Relaxed crystal structures

Ba2Fe6O11 (Pnnm), relaxed in r2SCAN+U:
{"group": "Pnnm", "cell": {"a": 5.193, "b": 23.08, "c": 8.928}, "sites": [["Ba", "4g", 0.0318, 0.1541, 0], ["Ba", "4g", 0.3891, 0.6402, 0], ["Fe", "2a", 0, 0, 0], ["Fe", "2c", 0, 0.5, 0], ["Fe", "4e", 0, 0, 0.3317], ["Fe", "8h", 0.0082, 0.4265, 0.3222], ["Fe", "8h", 0.1146, 0.2858, 0.2062], ["O", "4g", 0.0622, 0.2962, 0], ["O", "4g", 0.3232, 0.0546, 0], ["O", "4g", 0.33, 0.455, 0], ["O", "8h", 0.0115, 0.6537, 0.3202], ["O", "8h", 0.029, 0.7856, 0.2621], ["O", "8h", 0.1457, 0.9496, 0.1632], ["O", "8h", 0.1797, 0.5487, 0.1579]]}

Ba2Fe6O11 (Pnnm), relaxed in r2SCAN:
{"group": "Pnnm", "cell": {"a": 5.169, "b": 23.005, "c": 8.879}, "sites": [["Ba", "4g", 0.0284, 0.1541, 0], ["Ba", "4g", 0.3893, 0.6403, 0], ["Fe", "2a", 0, 0, 0], ["Fe", "2c", 0, 0.5, 0], ["Fe", "4e", 0, 0, 0.3311], ["Fe", "8h", 0.0077, 0.4263, 0.3226], ["Fe", "8h", 0.1148, 0.2856, 0.2061], ["O", "4g", 0.0631, 0.2954, 0], ["O", "4g", 0.323, 0.0548, 0], ["O", "4g", 0.3295, 0.455, 0], ["O", "8h", 0.0106, 0.6536, 0.3185], ["O", "8h", 0.0299, 0.7853, 0.2625], ["O", "8h", 0.1472, 0.9496, 0.1634], ["O", "8h", 0.1806, 0.5486, 0.1589]]}
